Relaxed structures from a DFT study of an adlayer of CN on Mo(321)

They can include metastable forms and reference structures, such as a clean host or a free molecule. Learned potentials proposed many of the starting structures, and made any amorphous part.

A slab (C11Mo66N11), relaxed in rev-vdW-DF2 with the first 30 atoms held:
88
Lattice="9.9571 0 0 -1.9914 11.1768 0 0 0 25" pbc="T T F"
Mo 0 0 6
Mo 7.966 1.863 6
Mo 5.974 3.726 6
Mo 3.983 5.588 6
Mo 1.991 7.451 6
Mo 0 9.314 6
Mo 2.987 0.532 6.841
Mo 0.996 2.395 6.841
Mo 8.961 4.258 6.841
Mo 6.97 6.121 6.841
Mo 4.978 7.983 6.841
Mo 2.987 9.846 6.841
Mo 5.974 1.065 7.683
Mo 3.983 2.927 7.683
Mo 1.991 4.79 7.683
Mo 0 6.653 7.683
Mo 7.966 8.516 7.683
Mo 5.974 10.379 7.683
Mo 8.961 1.597 8.525
Mo 6.97 3.46 8.525
Mo 4.978 5.322 8.525
Mo 2.987 7.185 8.525
Mo 0.996 9.048 8.525
Mo -0.996 10.911 8.525
Mo 3.983 0.266 9.366
Mo 1.991 2.129 9.366
Mo 0 3.992 9.366
Mo 7.966 5.854 9.366
Mo 5.974 7.717 9.366
Mo 3.983 9.58 9.366
Mo 6.963 0.798 10.152
Mo 4.961 2.655 10.171
Mo 2.973 4.504 10.183
Mo 0.984 6.36 10.186
Mo -1.006 8.233 10.177
Mo 6.966 10.099 10.167
Mo 0.035 1.336 11.04
Mo 7.987 3.2 11.047
Mo 4.01 6.898 11.048
Mo 0.03 10.645 11.045
Mo 6 5.062 11.051
Mo 2.023 8.772 11.067
Mo 5.025 9.268 11.907
Mo 3.033 11.15 11.881
Mo 3.038 1.826 11.982
Mo 1.054 3.67 11.977
Mo -0.952 5.532 11.975
Mo 7.018 7.385 11.972
Mo 8.084 0.468 12.616
Mo 6.082 2.297 12.656
Mo 4.096 4.153 12.683
Mo 2.095 6.014 12.672
Mo 0.079 7.884 12.652
Mo 8.082 9.759 12.658
Mo 2.864 8.559 13.607
Mo 0.868 1.09 13.728
Mo 8.815 2.945 13.73
Mo 4.814 6.694 13.741
Mo 0.902 10.398 13.739
Mo 6.833 4.81 13.761
Mo 5.93 9.298 14.339
Mo 3.914 11.12 14.363
C 8.859 1.017 14.528
C 6.891 2.888 14.548
C 2.885 6.703 14.55
C 0.946 8.487 14.503
C -1.037 10.363 14.542
Mo 3.915 1.822 14.595
Mo 1.933 3.731 14.628
N 4.904 4.796 14.551
Mo -0.084 5.58 14.587
Mo 7.892 7.466 14.594
N 7.924 0.117 14.785
N 5.948 2.002 14.806
C 3.974 3.897 14.833
N 1.975 5.783 14.844
N -0.01 7.62 14.811
N 7.975 9.486 14.81
C 1.775 1.628 15.475
C -0.249 3.522 15.479
C 7.709 5.431 15.503
C 5.644 7.415 15.478
C 1.92 10.85 15.462
N 4.66 0.151 16.301
N 2.46 2.17 16.336
N 0.442 4.115 16.302
N 8.404 6.028 16.322
N 6.3 8.034 16.303

A slab (C11Mo66N11), relaxed in rev-vdW-DF2 with the first 30 atoms held:
88
Lattice="9.9571 0 0 -1.9914 11.1768 0 0 0 25" pbc="T T F"
Mo 0 0 6
Mo 7.966 1.863 6
Mo 5.974 3.726 6
Mo 3.983 5.588 6
Mo 1.991 7.451 6
Mo 0 9.314 6
Mo 2.987 0.532 6.841
Mo 0.996 2.395 6.841
Mo 8.961 4.258 6.841
Mo 6.97 6.121 6.841
Mo 4.978 7.983 6.841
Mo 2.987 9.846 6.841
Mo 5.974 1.065 7.683
Mo 3.983 2.927 7.683
Mo 1.991 4.79 7.683
Mo 0 6.653 7.683
Mo 7.966 8.516 7.683
Mo 5.974 10.379 7.683
Mo 8.961 1.597 8.525
Mo 6.97 3.46 8.525
Mo 4.978 5.322 8.525
Mo 2.987 7.185 8.525
Mo 0.996 9.048 8.525
Mo -0.996 10.911 8.525
Mo 3.983 0.266 9.366
Mo 1.991 2.129 9.366
Mo 0 3.992 9.366
Mo 7.966 5.854 9.366
Mo 5.974 7.717 9.366
Mo 3.983 9.58 9.366
Mo 6.965 0.787 10.168
Mo 4.973 2.66 10.152
Mo 2.97 4.519 10.166
Mo 0.983 6.366 10.186
Mo -1.009 8.223 10.184
Mo 6.958 10.096 10.177
Mo 0.031 1.333 11.047
Mo 7.996 3.2 11.041
Mo 6.005 5.064 11.046
Mo 2.018 8.761 11.034
Mo 4.005 6.919 11.066
Mo 0.031 10.635 11.064
Mo 3.035 1.841 11.885
Mo 3.034 11.132 11.913
Mo 1.046 3.681 11.976
Mo -0.936 5.534 11.981
Mo 7.01 7.389 11.985
Mo 5.031 9.252 11.957
Mo 6.09 2.328 12.62
Mo 8.045 9.743 12.648
Mo 8.082 0.444 12.661
Mo 4.095 4.156 12.659
Mo 2.102 6.012 12.681
Mo 0.111 7.884 12.666
Mo 0.864 10.416 13.602
Mo 0.897 1.09 13.74
Mo 8.832 2.954 13.721
Mo 2.838 8.57 13.727
Mo 6.827 4.803 13.765
Mo 4.838 6.658 13.752
Mo 3.949 11.166 14.341
Mo 3.896 1.789 14.386
C 8.925 1.044 14.544
C 6.87 2.877 14.533
N 4.895 4.753 14.541
C 0.912 8.556 14.543
C -1.049 10.351 14.501
Mo 1.923 3.694 14.6
Mo -0.064 5.595 14.616
C 2.897 6.664 14.559
Mo 7.9 7.443 14.584
Mo 5.895 9.318 14.585
N 7.978 0.171 14.814
N 5.924 1.987 14.791
C 3.964 3.849 14.785
N -0.014 7.649 14.828
N 7.955 9.481 14.811
N 1.986 5.75 14.859
C 1.897 1.56 15.461
C -0.234 3.495 15.479
C 7.743 5.397 15.49
C 5.721 7.286 15.494
C 3.651 9.277 15.472
N 2.647 1.996 16.325
N 0.471 4.062 16.306
N 8.437 6.002 16.309
N 6.409 7.889 16.313
N 4.319 9.875 16.301

A slab (C11Mo66N11), relaxed in rev-vdW-DF2 with the first 30 atoms held:
88
Lattice="9.9571 0 0 -1.9914 11.1768 0 0 0 25" pbc="T T F"
Mo 0 0 6
Mo 7.966 1.863 6
Mo 5.974 3.726 6
Mo 3.983 5.588 6
Mo 1.991 7.451 6
Mo 0 9.314 6
Mo 2.987 0.532 6.841
Mo 0.996 2.395 6.841
Mo 8.961 4.258 6.841
Mo 6.97 6.121 6.841
Mo 4.978 7.983 6.841
Mo 2.987 9.846 6.841
Mo 5.974 1.065 7.683
Mo 3.983 2.927 7.683
Mo 1.991 4.79 7.683
Mo 0 6.653 7.683
Mo 7.966 8.516 7.683
Mo 5.974 10.379 7.683
Mo 8.961 1.597 8.525
Mo 6.97 3.46 8.525
Mo 4.978 5.322 8.525
Mo 2.987 7.185 8.525
Mo 0.996 9.048 8.525
Mo -0.996 10.911 8.525
Mo 3.983 0.266 9.366
Mo 1.991 2.129 9.366
Mo 0 3.992 9.366
Mo 7.966 5.854 9.366
Mo 5.974 7.717 9.366
Mo 3.983 9.58 9.366
Mo 6.958 0.778 10.18
Mo 4.967 2.642 10.177
Mo 2.994 4.514 10.164
Mo 0.994 6.382 10.158
Mo -1.016 8.239 10.174
Mo 6.952 10.096 10.179
Mo 0.016 1.318 11.045
Mo 4.029 6.922 11.045
Mo 2.008 8.785 11.035
Mo 0.016 10.647 11.048
Mo 8 3.185 11.082
Mo 6.03 5.059 11.065
Mo 1.039 3.671 11.93
Mo -0.92 5.545 11.906
Mo 3.021 1.807 11.961
Mo 7.026 7.405 11.981
Mo 5.038 9.259 11.957
Mo 3.017 11.115 11.97
Mo 6.042 2.264 12.639
Mo 2.128 6.07 12.599
Mo 8.065 0.424 12.674
Mo 4.083 4.153 12.657
Mo 0.099 7.915 12.651
Mo 8.066 9.756 12.67
Mo 0.813 1.121 13.748
Mo 6.81 4.804 13.689
Mo 4.862 6.685 13.738
Mo 2.855 8.564 13.708
Mo 0.83 10.416 13.743
Mo 8.781 2.973 13.753
Mo 1.948 3.735 14.372
Mo -0.001 5.612 14.373
C 6.799 2.901 14.472
N 4.929 4.789 14.534
C 2.914 6.659 14.499
C 0.909 8.518 14.544
Mo 5.859 0.002 14.605
C 8.834 1.091 14.571
Mo 3.841 1.862 14.604
Mo 7.892 7.386 14.621
Mo 5.873 9.31 14.582
C -1.113 10.376 14.555
N 7.904 0.185 14.839
N 5.871 2.038 14.831
C 3.98 3.913 14.787
N 1.982 5.747 14.757
N -0.006 7.616 14.83
N 7.917 9.465 14.832
N 8.64 4.336 15.347
C 8.06 5.477 15.429
C 1.609 1.837 15.489
C 5.768 7.256 15.488
C 3.729 9.123 15.47
C 1.689 10.995 15.516
N 4.364 0.415 16.338
N 2.257 2.445 16.33
N 4.413 9.702 16.312
N 6.456 7.788 16.355

A slab (C12Mo66N12), relaxed in rev-vdW-DF2 with the first 30 atoms held:
90
Lattice="9.9571 0 0 -1.9914 11.1768 0 0 0 25" pbc="T T F"
Mo 0 0 6
Mo 7.966 1.863 6
Mo 5.974 3.726 6
Mo 3.983 5.588 6
Mo 1.991 7.451 6
Mo 0 9.314 6
Mo 2.987 0.532 6.841
Mo 0.996 2.395 6.841
Mo 8.961 4.258 6.841
Mo 6.97 6.121 6.841
Mo 4.978 7.983 6.841
Mo 2.987 9.846 6.841
Mo 5.974 1.065 7.683
Mo 3.983 2.927 7.683
Mo 1.991 4.79 7.683
Mo 0 6.653 7.683
Mo 7.966 8.516 7.683
Mo 5.974 10.379 7.683
Mo 8.961 1.597 8.525
Mo 6.97 3.46 8.525
Mo 4.978 5.322 8.525
Mo 2.987 7.185 8.525
Mo 0.996 9.048 8.525
Mo -0.996 10.911 8.525
Mo 3.983 0.266 9.366
Mo 1.991 2.129 9.366
Mo 0 3.992 9.366
Mo 7.966 5.854 9.366
Mo 5.974 7.717 9.366
Mo 3.983 9.58 9.366
Mo 6.955 0.781 10.173
Mo 4.966 2.643 10.173
Mo 2.975 4.507 10.17
Mo 0.985 6.368 10.174
Mo -1.007 8.23 10.172
Mo 6.957 10.095 10.17
Mo 0.023 1.331 11.041
Mo 7.984 3.195 11.042
Mo 6.002 5.06 11.04
Mo 2.015 8.78 11.039
Mo 0.023 10.644 11.038
Mo 4.007 6.916 11.053
Mo 5.037 9.26 11.947
Mo 3.042 1.815 11.953
Mo 1.05 3.67 11.953
Mo -0.94 5.535 11.958
Mo 7.022 7.393 11.964
Mo 3.043 11.124 11.957
Mo 8.08 0.437 12.647
Mo 0.117 7.89 12.645
Mo 8.082 9.749 12.643
Mo 6.087 2.3 12.651
Mo 4.1 4.156 12.656
Mo 2.104 6.019 12.654
Mo 0.868 1.082 13.713
Mo 8.825 2.943 13.708
Mo 6.838 4.806 13.737
Mo 4.845 6.652 13.725
Mo 2.871 8.532 13.705
Mo 0.866 10.387 13.71
C 8.896 1.036 14.523
C 6.907 2.898 14.531
N 4.91 4.767 14.526
C 2.909 6.639 14.529
C 0.935 8.491 14.522
Mo 5.911 9.294 14.548
C -1.064 10.355 14.522
Mo 3.91 1.834 14.552
Mo 1.922 3.717 14.569
Mo -0.07 5.577 14.563
Mo 7.912 7.441 14.556
Mo 3.924 11.166 14.561
N 7.953 0.157 14.814
N 5.955 2.029 14.823
C 3.967 3.884 14.804
N 1.983 5.748 14.83
N -0.007 7.612 14.811
N 7.953 9.472 14.811
C 3.772 9.111 15.447
C 1.777 1.659 15.453
C -0.238 3.516 15.457
C 7.753 5.394 15.465
C 5.769 7.251 15.455
C 1.774 10.955 15.459
N 4.445 0.374 16.285
N 2.436 2.231 16.315
N 0.446 4.108 16.283
N 8.441 5.992 16.291
N 6.445 7.853 16.285
N 4.452 9.697 16.284

A slab (C12Mo66N12), relaxed in rev-vdW-DF2 with the first 30 atoms held:
90
Lattice="9.9571 0 0 -1.9914 11.1768 0 0 0 25" pbc="T T F"
Mo 0 0 6
Mo 7.966 1.863 6
Mo 5.974 3.726 6
Mo 3.983 5.588 6
Mo 1.991 7.451 6
Mo 0 9.314 6
Mo 2.987 0.532 6.841
Mo 0.996 2.395 6.841
Mo 8.961 4.258 6.841
Mo 6.97 6.121 6.841
Mo 4.978 7.983 6.841
Mo 2.987 9.846 6.841
Mo 5.974 1.065 7.683
Mo 3.983 2.927 7.683
Mo 1.991 4.79 7.683
Mo 0 6.653 7.683
Mo 7.966 8.516 7.683
Mo 5.974 10.379 7.683
Mo 8.961 1.597 8.525
Mo 6.97 3.46 8.525
Mo 4.978 5.322 8.525
Mo 2.987 7.185 8.525
Mo 0.996 9.048 8.525
Mo -0.996 10.911 8.525
Mo 3.983 0.266 9.366
Mo 1.991 2.129 9.366
Mo 0 3.992 9.366
Mo 7.966 5.854 9.366
Mo 5.974 7.717 9.366
Mo 3.983 9.58 9.366
Mo 6.957 0.782 10.172
Mo 4.968 2.644 10.171
Mo 2.978 4.504 10.173
Mo 0.984 6.368 10.169
Mo -1.011 8.233 10.17
Mo 6.954 10.096 10.173
Mo 0.024 1.335 11.042
Mo 4.007 6.916 11.036
Mo 2.014 8.78 11.037
Mo 0.018 10.646 11.042
Mo 7.996 3.194 11.05
Mo 6.001 5.051 11.051
Mo 7.028 7.399 11.947
Mo 3.038 11.127 11.946
Mo 3.041 1.809 11.957
Mo 1.051 3.669 11.962
Mo -0.942 5.532 11.954
Mo 5.032 9.268 11.954
Mo 2.108 6.025 12.641
Mo 0.115 7.887 12.642
Mo 8.08 0.428 12.659
Mo 6.087 2.288 12.661
Mo 4.099 4.159 12.652
Mo 8.076 9.751 12.65
Mo 0.85 1.077 13.73
Mo 8.829 2.931 13.737
Mo 6.849 4.787 13.717
Mo 4.862 6.662 13.701
Mo 2.857 8.523 13.708
Mo 0.861 10.396 13.706
N 8.885 1.045 14.532
N 6.901 2.909 14.525
C 4.91 4.778 14.527
Mo -0.054 5.57 14.544
C 2.926 6.628 14.519
C 0.928 8.489 14.519
C -1.059 10.348 14.531
Mo 3.914 1.853 14.577
Mo 1.933 3.714 14.558
Mo 7.904 7.432 14.55
Mo 5.904 9.291 14.558
Mo 3.891 11.143 14.557
C 7.932 0.174 14.812
C 5.978 2.01 14.816
N 3.984 3.884 14.825
N 1.985 5.746 14.806
N -0.013 7.607 14.809
N 7.945 9.479 14.821
C 1.758 1.662 15.466
C -0.198 3.535 15.461
C 7.766 5.388 15.451
C 5.763 7.233 15.453
C 3.764 9.089 15.461
C 1.749 10.966 15.461
N 4.405 0.359 16.316
N 2.449 2.26 16.285
N 0.479 4.14 16.29
N 8.441 5.984 16.285
N 6.441 7.822 16.285
N 4.42 9.665 16.318

A slab (C12Mo66N12), relaxed in rev-vdW-DF2 with the first 30 atoms held:
90
Lattice="9.9571 0 0 -1.9914 11.1768 0 0 0 25" pbc="T T F"
Mo 0 0 6
Mo 7.966 1.863 6
Mo 5.974 3.726 6
Mo 3.983 5.588 6
Mo 1.991 7.451 6
Mo 0 9.314 6
Mo 2.987 0.532 6.841
Mo 0.996 2.395 6.841
Mo 8.961 4.258 6.841
Mo 6.97 6.121 6.841
Mo 4.978 7.983 6.841
Mo 2.987 9.846 6.841
Mo 5.974 1.065 7.683
Mo 3.983 2.927 7.683
Mo 1.991 4.79 7.683
Mo 0 6.653 7.683
Mo 7.966 8.516 7.683
Mo 5.974 10.379 7.683
Mo 8.961 1.597 8.525
Mo 6.97 3.46 8.525
Mo 4.978 5.322 8.525
Mo 2.987 7.185 8.525
Mo 0.996 9.048 8.525
Mo -0.996 10.911 8.525
Mo 3.983 0.266 9.366
Mo 1.991 2.129 9.366
Mo 0 3.992 9.366
Mo 7.966 5.854 9.366
Mo 5.974 7.717 9.366
Mo 3.983 9.58 9.366
Mo 6.956 0.783 10.17
Mo 4.968 2.644 10.174
Mo 2.976 4.506 10.169
Mo 0.985 6.37 10.172
Mo -1.009 8.232 10.172
Mo 6.957 10.097 10.171
Mo 0.03 1.335 11.04
Mo 6.004 5.058 11.038
Mo 4.009 6.916 11.049
Mo 2.017 8.782 11.04
Mo 0.021 10.645 11.039
Mo 7.988 3.193 11.054
Mo -0.937 5.537 11.949
Mo 5.037 9.269 11.943
Mo 3.042 1.818 11.953
Mo 1.047 3.669 11.96
Mo 7.024 7.396 11.963
Mo 3.042 11.125 11.953
Mo 2.105 6.02 12.648
Mo 0.117 7.892 12.645
Mo 8.081 9.75 12.646
Mo 8.082 0.432 12.655
Mo 6.085 2.295 12.657
Mo 4.101 4.159 12.654
Mo 0.868 1.081 13.732
Mo 8.824 2.925 13.718
Mo 6.851 4.806 13.727
Mo 4.845 6.646 13.717
Mo 2.875 8.534 13.703
Mo 0.863 10.387 13.705
N 8.897 1.04 14.523
C 6.9 2.911 14.534
N 4.919 4.768 14.522
C 2.91 6.643 14.525
C 0.94 8.49 14.52
Mo 5.904 9.278 14.54
C -1.057 10.352 14.528
Mo 3.905 1.835 14.555
Mo 1.933 3.721 14.568
Mo -0.069 5.57 14.552
Mo 7.918 7.444 14.559
Mo 3.92 11.173 14.574
C 7.952 0.159 14.802
N 5.962 2.033 14.836
C 3.972 3.889 14.799
N 1.985 5.749 14.824
N -0.004 7.611 14.808
N 7.95 9.482 14.819
C 3.779 9.115 15.448
C 1.782 1.671 15.464
C -0.225 3.521 15.462
C 7.76 5.397 15.459
C 5.768 7.234 15.461
C 1.753 10.952 15.466
N 4.429 0.372 16.285
N 2.448 2.251 16.317
N 0.453 4.124 16.285
N 8.446 5.99 16.288
N 6.442 7.842 16.284
N 4.436 9.683 16.313

A slab (C12Mo66N12), relaxed in rev-vdW-DF2 with the first 30 atoms held:
90
Lattice="9.9571 0 0 -1.9914 11.1768 0 0 0 25" pbc="T T F"
Mo 0 0 6
Mo 7.966 1.863 6
Mo 5.974 3.726 6
Mo 3.983 5.588 6
Mo 1.991 7.451 6
Mo 0 9.314 6
Mo 2.987 0.532 6.841
Mo 0.996 2.395 6.841
Mo 8.961 4.258 6.841
Mo 6.97 6.121 6.841
Mo 4.978 7.983 6.841
Mo 2.987 9.846 6.841
Mo 5.974 1.065 7.683
Mo 3.983 2.927 7.683
Mo 1.991 4.79 7.683
Mo 0 6.653 7.683
Mo 7.966 8.516 7.683
Mo 5.974 10.379 7.683
Mo 8.961 1.597 8.525
Mo 6.97 3.46 8.525
Mo 4.978 5.322 8.525
Mo 2.987 7.185 8.525
Mo 0.996 9.048 8.525
Mo -0.996 10.911 8.525
Mo 3.983 0.266 9.366
Mo 1.991 2.129 9.366
Mo 0 3.992 9.366
Mo 7.966 5.854 9.366
Mo 5.974 7.717 9.366
Mo 3.983 9.58 9.366
Mo 6.962 0.78 10.17
Mo 4.971 2.643 10.171
Mo 2.974 4.507 10.169
Mo 0.98 6.372 10.171
Mo -1.01 8.235 10.172
Mo 6.96 10.096 10.172
Mo 0.034 1.328 11.049
Mo 7.995 3.186 11.048
Mo 6.001 5.053 11.036
Mo 4.003 6.918 11.038
Mo 2.017 8.786 11.042
Mo 0.029 10.646 11.053
Mo -0.937 5.543 11.943
Mo 7.022 7.403 11.947
Mo 5.031 9.266 11.95
Mo 3.045 1.808 11.953
Mo 1.052 3.67 11.954
Mo 3.042 11.12 11.962
Mo 6.093 2.293 12.648
Mo 4.102 4.162 12.64
Mo 2.106 6.023 12.646
Mo 8.085 0.426 12.659
Mo 0.115 7.879 12.659
Mo 8.078 9.735 12.663
Mo 0.88 1.062 13.73
Mo 8.844 2.915 13.71
Mo 6.859 4.796 13.699
Mo 4.847 6.658 13.702
Mo 2.848 8.528 13.729
Mo 0.854 10.375 13.729
N 8.906 1.043 14.523
Mo 3.928 1.841 14.545
C 6.905 2.913 14.524
Mo 1.945 3.707 14.547
C 4.924 4.76 14.517
Mo -0.067 5.553 14.545
C 2.927 6.622 14.527
N 0.924 8.492 14.532
N -1.068 10.361 14.532
Mo 7.883 7.424 14.564
Mo 5.884 9.277 14.562
Mo 3.931 11.166 14.574
C 7.981 0.146 14.813
N 5.98 2.018 14.821
N 3.982 3.879 14.804
N 1.976 5.751 14.816
C -0.031 7.621 14.811
C 7.954 9.475 14.824
C 1.804 1.671 15.457
C -0.197 3.506 15.456
C 7.761 5.366 15.455
C 5.733 7.217 15.469
C 3.75 9.11 15.472
C 1.778 10.977 15.463
N 4.448 0.405 16.285
N 2.48 2.269 16.29
N 0.476 4.107 16.284
N 8.415 5.936 16.318
N 6.396 7.791 16.32
N 4.422 9.687 16.319

A slab (C13Mo66N13), relaxed in rev-vdW-DF2 with the first 30 atoms held:
92
Lattice="9.9571 0 0 -1.9914 11.1768 0 0 0 25" pbc="T T F"
Mo 0 0 6
Mo 7.966 1.863 6
Mo 5.974 3.726 6
Mo 3.983 5.588 6
Mo 1.991 7.451 6
Mo 0 9.314 6
Mo 2.987 0.532 6.841
Mo 0.996 2.395 6.841
Mo 8.961 4.258 6.841
Mo 6.97 6.121 6.841
Mo 4.978 7.983 6.841
Mo 2.987 9.846 6.841
Mo 5.974 1.065 7.683
Mo 3.983 2.927 7.683
Mo 1.991 4.79 7.683
Mo 0 6.653 7.683
Mo 7.966 8.516 7.683
Mo 5.974 10.379 7.683
Mo 8.961 1.597 8.525
Mo 6.97 3.46 8.525
Mo 4.978 5.322 8.525
Mo 2.987 7.185 8.525
Mo 0.996 9.048 8.525
Mo -0.996 10.911 8.525
Mo 3.983 0.266 9.366
Mo 1.991 2.129 9.366
Mo 0 3.992 9.366
Mo 7.966 5.854 9.366
Mo 5.974 7.717 9.366
Mo 3.983 9.58 9.366
Mo 6.947 0.772 10.179
Mo 4.974 2.641 10.181
Mo 2.979 4.505 10.17
Mo 0.987 6.37 10.167
Mo -1.011 8.234 10.166
Mo 6.95 10.098 10.172
Mo 0.011 1.334 11.042
Mo 6.002 5.045 11.043
Mo 4.009 6.915 11.031
Mo 2.015 8.79 11.03
Mo 0.01 10.647 11.028
Mo 7.992 3.191 11.059
Mo 3.043 1.804 11.947
Mo 7.036 7.396 11.935
Mo 5.031 9.263 11.949
Mo 3.045 11.123 11.944
Mo 1.053 3.666 11.965
Mo -0.939 5.537 11.952
Mo 4.097 4.163 12.642
Mo 2.117 6.036 12.638
Mo 0.123 7.894 12.635
Mo 8.063 9.754 12.639
Mo 8.052 0.415 12.694
Mo 6.083 2.258 12.673
Mo 0.869 1.087 13.712
Mo 8.835 2.943 13.741
Mo 6.851 4.803 13.697
Mo 4.864 6.678 13.702
Mo 2.879 8.566 13.724
Mo 0.847 10.393 13.664
N 8.95 1.06 14.532
N 6.895 2.958 14.522
C 4.905 4.786 14.509
Mo -0.047 5.582 14.545
C 2.934 6.645 14.507
Mo 7.915 7.437 14.53
C 0.931 8.502 14.508
C -1.07 10.355 14.509
Mo 3.929 1.838 14.595
Mo 1.936 3.733 14.551
Mo 5.873 9.302 14.602
C 8.016 0.182 14.825
N 3.981 3.888 14.809
N 1.991 5.768 14.803
N -0.005 7.62 14.806
N 7.942 9.479 14.811
C 5.956 2.101 14.851
Mo 6.007 0.059 14.989
C 7.766 5.394 15.435
C 1.655 10.94 15.449
C 1.752 1.693 15.459
C -0.201 3.549 15.472
C 5.79 7.216 15.451
C 3.727 9.035 15.509
N 2.443 2.281 16.282
N 0.484 4.156 16.289
N 8.446 5.987 16.265
N 6.47 7.804 16.281
N 4.237 0.292 16.374
N 4.415 9.498 16.411
C 6.81 1.005 16.713
N 7.316 1.583 17.595

A slab (C13Mo66N13), relaxed in rev-vdW-DF2 with the first 30 atoms held:
92
Lattice="9.9571 0 0 -1.9914 11.1768 0 0 0 25" pbc="T T F"
Mo 0 0 6
Mo 7.966 1.863 6
Mo 5.974 3.726 6
Mo 3.983 5.588 6
Mo 1.991 7.451 6
Mo 0 9.314 6
Mo 2.987 0.532 6.841
Mo 0.996 2.395 6.841
Mo 8.961 4.258 6.841
Mo 6.97 6.121 6.841
Mo 4.978 7.983 6.841
Mo 2.987 9.846 6.841
Mo 5.974 1.065 7.683
Mo 3.983 2.927 7.683
Mo 1.991 4.79 7.683
Mo 0 6.653 7.683
Mo 7.966 8.516 7.683
Mo 5.974 10.379 7.683
Mo 8.961 1.597 8.525
Mo 6.97 3.46 8.525
Mo 4.978 5.322 8.525
Mo 2.987 7.185 8.525
Mo 0.996 9.048 8.525
Mo -0.996 10.911 8.525
Mo 3.983 0.266 9.366
Mo 1.991 2.129 9.366
Mo 0 3.992 9.366
Mo 7.966 5.854 9.366
Mo 5.974 7.717 9.366
Mo 3.983 9.58 9.366
Mo 6.945 0.773 10.179
Mo 4.975 2.642 10.182
Mo 2.98 4.505 10.167
Mo 0.991 6.369 10.169
Mo -1.009 8.233 10.165
Mo 6.95 10.1 10.169
Mo 0.012 1.334 11.043
Mo 6.009 5.047 11.041
Mo 4.012 6.912 11.042
Mo 2.018 8.787 11.029
Mo 0.011 10.645 11.024
Mo 7.991 3.191 11.063
Mo 3.043 1.809 11.94
Mo 7.033 7.394 11.94
Mo 5.035 9.265 11.939
Mo 3.046 11.123 11.942
Mo 1.053 3.666 11.965
Mo -0.934 5.538 11.952
Mo 4.1 4.155 12.648
Mo 2.119 6.028 12.643
Mo 0.125 7.893 12.631
Mo 8.064 9.753 12.634
Mo 8.05 0.417 12.696
Mo 6.084 2.255 12.68
Mo 0.877 1.09 13.713
Mo 8.826 2.938 13.737
Mo 6.855 4.806 13.71
Mo 4.862 6.658 13.71
Mo 2.895 8.565 13.713
Mo 0.847 10.381 13.66
N 8.955 1.057 14.533
N 6.89 2.962 14.533
N 4.922 4.777 14.506
Mo -0.048 5.579 14.546
C 2.931 6.656 14.511
Mo 7.925 7.442 14.526
C 0.94 8.499 14.505
C -1.069 10.355 14.504
Mo 3.908 1.804 14.575
Mo 1.947 3.736 14.573
Mo 5.87 9.293 14.587
C 8.014 0.188 14.828
C 3.996 3.878 14.8
N 2.002 5.769 14.817
N 0.003 7.617 14.798
N 7.943 9.48 14.806
C 5.94 2.12 14.865
Mo 6.014 0.07 15.005
C 7.777 5.406 15.442
C 1.758 1.692 15.463
C -0.214 3.542 15.475
C 5.801 7.22 15.452
C 3.736 9.041 15.5
C 1.651 10.916 15.457
N 2.435 2.261 16.311
N 0.474 4.149 16.286
N 8.458 6 16.273
N 6.477 7.82 16.278
N 4.232 0.27 16.379
N 4.418 9.498 16.41
C 6.806 1.009 16.734
N 7.306 1.583 17.622

A slab (C14Mo66N14), relaxed in rev-vdW-DF2 with the first 30 atoms held:
94
Lattice="9.9571 0 0 -1.9914 11.1768 0 0 0 25" pbc="T T F"
Mo 0 0 6
Mo 7.966 1.863 6
Mo 5.974 3.726 6
Mo 3.983 5.588 6
Mo 1.991 7.451 6
Mo 0 9.314 6
Mo 2.987 0.532 6.841
Mo 0.996 2.395 6.841
Mo 8.961 4.258 6.841
Mo 6.97 6.121 6.841
Mo 4.978 7.983 6.841
Mo 2.987 9.846 6.841
Mo 5.974 1.065 7.683
Mo 3.983 2.927 7.683
Mo 1.991 4.79 7.683
Mo 0 6.653 7.683
Mo 7.966 8.516 7.683
Mo 5.974 10.379 7.683
Mo 8.961 1.597 8.525
Mo 6.97 3.46 8.525
Mo 4.978 5.322 8.525
Mo 2.987 7.185 8.525
Mo 0.996 9.048 8.525
Mo -0.996 10.911 8.525
Mo 3.983 0.266 9.366
Mo 1.991 2.129 9.366
Mo 0 3.992 9.366
Mo 7.966 5.854 9.366
Mo 5.974 7.717 9.366
Mo 3.983 9.58 9.366
Mo 6.953 0.773 10.188
Mo 4.974 2.642 10.177
Mo 2.982 4.508 10.168
Mo 0.989 6.372 10.165
Mo -1.016 8.237 10.164
Mo 6.937 10.092 10.18
Mo 6.003 5.045 11.035
Mo 4.011 6.923 11.025
Mo 2.007 8.788 11.02
Mo -0.007 10.646 11.023
Mo 0.004 1.329 11.055
Mo 7.994 3.186 11.055
Mo 3.042 1.807 11.943
Mo -0.93 5.537 11.937
Mo 7.034 7.395 11.93
Mo 5.025 9.261 11.923
Mo 3.042 11.123 11.93
Mo 1.055 3.672 11.964
Mo 4.107 4.179 12.637
Mo 2.13 6.043 12.632
Mo 0.114 7.898 12.627
Mo 8.051 0.382 12.732
Mo 6.086 2.258 12.663
Mo 8.038 9.737 12.682
Mo 0.864 10.402 13.63
Mo 0.882 1.095 13.717
Mo 8.84 2.962 13.729
Mo 6.849 4.811 13.685
Mo 4.895 6.724 13.72
Mo 2.873 8.565 13.709
N 8.96 1.122 14.544
N 6.891 2.959 14.499
C 4.917 4.809 14.499
Mo -0.029 5.587 14.522
C 2.943 6.66 14.504
C 0.925 8.507 14.491
C -1.007 10.367 14.515
Mo 3.922 1.869 14.572
Mo 1.946 3.741 14.556
Mo 7.892 7.44 14.556
C 5.948 2.107 14.85
N 3.989 3.915 14.802
N 2.006 5.778 14.796
N -0.005 7.618 14.795
N 8.029 9.468 14.811
C 8.045 0.251 14.878
Mo 6.022 0.042 14.972
Mo 6.014 9.406 15.078
C 7.791 5.371 15.416
C 1.662 10.964 15.412
C 1.752 1.701 15.471
C -0.195 3.562 15.459
C 5.765 7.169 15.511
C 3.66 9.043 15.517
N 8.476 5.96 16.245
N 4.224 0.321 16.344
N 2.447 2.295 16.285
N 0.495 4.162 16.276
N 6.461 7.599 16.419
N 4.267 9.485 16.482
C 6.674 1.128 16.678
C 6.853 10.199 16.851
N 7.023 1.832 17.546
N 7.491 10.634 17.728
